Relaxed crystal structures

CO2 (Cmce), relaxed in optB86b-vdW:
{"group": "Cmce", "cell": {"a": 5.437, "b": 4.893, "c": 6.574}, "sites": [["C", "4a", 0, 0, 0], ["O", "8f", 0, 0.1922, 0.106]]}

CO2 (I-42d), relaxed in optB86b-vdW:
{"group": "I-42d", "cell": {"a": 3.915, "c": 5.973}, "sites": [["C", "4a", 0, 0, 0], ["O", "8d", 0.1709, 0.25, 0.125]]}

CO2 (P41212), relaxed in optB86b-vdW:
{"group": "P4_12_12", "cell": {"a": 5.311, "c": 15.802}, "sites": [["C", "4a", -0.0644, -0.0644, 0], ["C", "8b", 0.1108, 0.3161, 0.0581], ["O", "4a", -0.2225, -0.2225, 0], ["O", "4a", 0.301, 0.301, 0], ["O", "8b", -0.0815, 0.147, 0.05], ["O", "8b", 0.109, 0.4752, 0.1113]]}

CO2 (P212121), relaxed in optB86b-vdW:
{"group": "P2_12_12_1", "cell": {"a": 6.322, "b": 5.331, "c": 4.041}, "sites": [["C", "4a", 0.2961, 0.1169, 0.1795], ["O", "4a", 0.2664, 0.0941, 0.5183], ["O", "4a", 0.3699, 0.3066, 0.0745]]}

CO2 (Ima2), relaxed in optB86b-vdW:
{"group": "Ima2", "cell": {"a": 4.429, "b": 7.267, "c": 4.723}, "sites": [["C", "4b", 0.25, 0.0436, 0.1674], ["O", "4a", 0, 0, 0.0077], ["O", "4b", 0.25, 0.1145, 0.3947]]}

CO2 (C2), relaxed in optB86b-vdW:
{"group": "C2", "cell": {"a": 5.499, "b": 6.007, "c": 11.734, "beta": 98.04}, "sites": [["C", "2a", 0, 0, 0], ["C", "4c", -0.2157, 0.2497, 0.119], ["C", "4c", 0.0699, 0.5022, 0.2389], ["C", "4c", -0.1748, 0.7257, 0.345], ["O", "4c", -0.0093, 0.1247, 0.1002], ["O", "4c", 0.2171, -0.1246, 0.019], ["O", "4c", -0.4218, 0.126, 0.1377], ["O", "4c", -0.1446, 0.3717, 0.2201], ["O", "4c", 0.0491, 0.6234, 0.3379], ["O", "4c", 0.2902, 0.3815, 0.2585], ["O", "4c", -0.3011, 0.6867, 0.4167]]}

CO2 (P21), relaxed in optB86b-vdW:
{"group": "P2_1", "cell": {"a": 5.496, "b": 5.995, "c": 20.353, "beta": 97.66}, "sites": [["C", "2a", 0.7501, -0.0025, 0.0001], ["C", "2a", 0.5326, 0.2476, 0.0686], ["C", "2a", 0.0327, 0.7468, 0.0687], ["C", "2a", 0.8157, 0.5, 0.138], ["C", "2a", 0.3174, -0.0007, 0.1375], ["C", "2a", 0.5764, 0.7306, 0.2004], ["C", "2a", 0.068, 0.2186, 0.1981], ["C", "2a", 0.1834, 0.6964, 0.3622], ["C", "2a", 0.6724, 0.1838, 0.3592], ["C", "2a", 0.7509, 0.6951, 0.5008], ["O", "2a", 0.7396, 0.1227, 0.0578], ["O", "2a", 0.2391, 0.6216, 0.0577], ["O", "2a", 0.9668, 0.8726, 0.0111], ["O", "2a", 0.4671, 0.3731, 0.0109], ["O", "2a", 0.3261, 0.1237, 0.0792], ["O", "2a", 0.8262, 0.6232, 0.0796], ["O", "2a", 0.6016, 0.3697, 0.1269], ["O", "2a", 0.1027, 0.8687, 0.1268], ["O", "2a", 0.7945, 0.6206, 0.1952], ["O", "2a", 0.2952, 0.1212, 0.1944], ["O", "2a", 0.0368, 0.3799, 0.1498], ["O", "2a", 0.5364, 0.8774, 0.1482], ["O", "2a", 0.4581, 0.7052, 0.2445], ["O", "2a", 0.9357, 0.17, 0.2374], ["O", "2a", 0.338, 0.8021, 0.3929], ["O", "2a", 0.0288, 0.592, 0.3313], ["O", "2a", 0.834, 0.087, 0.3902], ["O", "2a", 0.5108, 0.279, 0.3281], ["O", "2a", 0.6415, 0.81, 0.533], ["O", "2a", 0.8602, 0.5801, 0.4686]]}

CO2 (P42/mnm), relaxed in optB86b-vdW:
{"group": "P4_2/mnm", "cell": {"a": 4.29, "c": 4.732}, "sites": [["C", "2a", 0, 0, 0], ["O", "4f", 0.1929, 0.1929, 0]]}

CO2 (C2), relaxed in optB86b-vdW:
{"group": "C2", "cell": {"a": 5.557, "b": 5.982, "c": 40.175, "beta": 88.43}, "sites": [["C", "2a", 0, 0, 0], ["C", "4c", -0.2568, 0.25, 0.0344], ["C", "4c", -0.0136, 0.5, 0.0688], ["C", "4c", -0.2704, 0.75, 0.1033], ["C", "4c", -0.0271, -0.0001, 0.1377], ["C", "4c", -0.285, 0.2497, 0.1721], ["C", "4c", -0.0422, 0.5022, 0.2069], ["C", "4c", -0.33, 0.7191, 0.2367], ["C", "4c", -0.4671, 0.3668, 0.3134], ["C", "4c", 0.024, 0.367, 0.3757], ["C", "4c", -0.4878, 0.3673, 0.4379], ["C", "2b", 0, 0.3674, 0.5], ["O", "4c", -0.0458, 0.1252, 0.029], ["O", "4c", 0.2088, -0.1248, 0.0055], ["O", "4c", -0.4678, 0.1251, 0.0399], ["O", "4c", -0.2224, 0.3751, 0.0634], ["O", "4c", -0.0594, 0.6251, 0.0978], ["O", "4c", 0.1952, 0.3751, 0.0743], ["O", "4c", -0.4813, 0.6251, 0.1087], ["O", "4c", -0.236, 0.8751, 0.1322], ["O", "4c", -0.0733, 0.1249, 0.1667], ["O", "4c", 0.1818, -0.1246, 0.1432], ["O", "4c", -0.4965, 0.1266, 0.1776], ["O", "4c", -0.2487, 0.3723, 0.2013], ["O", "4c", -0.1008, 0.6244, 0.2355], ["O", "4c", 0.1693, 0.3829, 0.2128], ["O", "4c", -0.4877, 0.667, 0.2556], ["O", "4c", -0.2573, 0.3695, 0.315], ["O", "4c", 0.323, 0.3634, 0.3115], ["O", "4c", 0.0243, 0.5626, 0.3757], ["O", "4c", 0.0239, 0.1715, 0.3757], ["O", "4c", -0.2773, 0.3674, 0.4379], ["O", "4c", 0.3016, 0.3673, 0.4378], ["O", "2b", 0, 0.5629, 0.5], ["O", "2b", 0, 0.1718, 0.5]]}
